Relaxed crystal structures

ThGeS (I4/mmm), relaxed in PBE:
{"group": "I4/mmm", "cell": {"a": 3.967, "c": 17.163}, "sites": [["Th", "4e", 0, 0, 0.1404], ["Ge", "4c", 0, 0.5, 0], ["S", "4e", 0, 0, 0.3129]]}

ThGe (Fm-3m), relaxed in PBE:
{"group": "Fm-3m", "cell": {"a": 6.084}, "sites": [["Th", "4a", 0, 0, 0], ["Ge", "4b", 0.5, 0.5, 0.5]]}

Th8S7 (Fm-3m), relaxed in PBE:
{"group": "Fm-3m", "cell": {"a": 11.384}, "sites": [["Th", "24e", 0.2479, 0, 0], ["Th", "8c", 0.25, 0.25, 0.25], ["S", "24d", 0, 0.25, 0.25], ["S", "4b", 0.5, 0.5, 0.5]]}

Th3S2 (I4/mmm), relaxed in PBE:
{"group": "I4/mmm", "cell": {"a": 3.995, "c": 16.536}, "sites": [["Th", "2a", 0, 0, 0], ["Th", "4e", 0, 0, 0.3447], ["S", "4e", 0, 0, 0.172]]}

Th3GeS2 (I4/mmm), relaxed in PBE:
{"group": "I4/mmm", "cell": {"a": 4.138, "c": 17.549}, "sites": [["Th", "2a", 0, 0, 0], ["Th", "4e", 0, 0, 0.3313], ["S", "4e", 0, 0, 0.1655], ["Ge", "2b", 0, 0, 0.5]]}

Th5GeS4 (I4/mmm), relaxed in PBE:
{"group": "I4/mmm", "cell": {"a": 4.099, "c": 29}, "sites": [["Th", "2a", 0, 0, 0], ["Ge", "2b", 0, 0, 0.5], ["S", "4e", 0, 0, 0.1007], ["Th", "4e", 0, 0, 0.2005], ["S", "4e", 0, 0, 0.2985], ["Th", "4e", 0, 0, 0.3978]]}

Th2GeS (P4/nmm), relaxed in PBE:
{"group": "P4/nmm", "origin": 2, "cell": {"a": 4.18, "c": 11.841}, "sites": [["Th", "2c", 0.25, 0.25, 0.8789], ["S", "2c", 0.25, 0.25, 0.1252], ["Th", "2c", 0.25, 0.25, 0.3721], ["Ge", "2c", 0.25, 0.25, 0.6284]]}

Th5Ge2S3 (I4/mmm), relaxed in PBE:
{"group": "I4/mmm", "cell": {"a": 4.157, "c": 29.393}, "sites": [["Th", "2a", 0, 0, 0], ["S", "2b", 0, 0, 0.5], ["Ge", "4e", 0, 0, 0.1004], ["Th", "4e", 0, 0, 0.2014], ["S", "4e", 0, 0, 0.3002], ["Th", "4e", 0, 0, 0.3986]]}
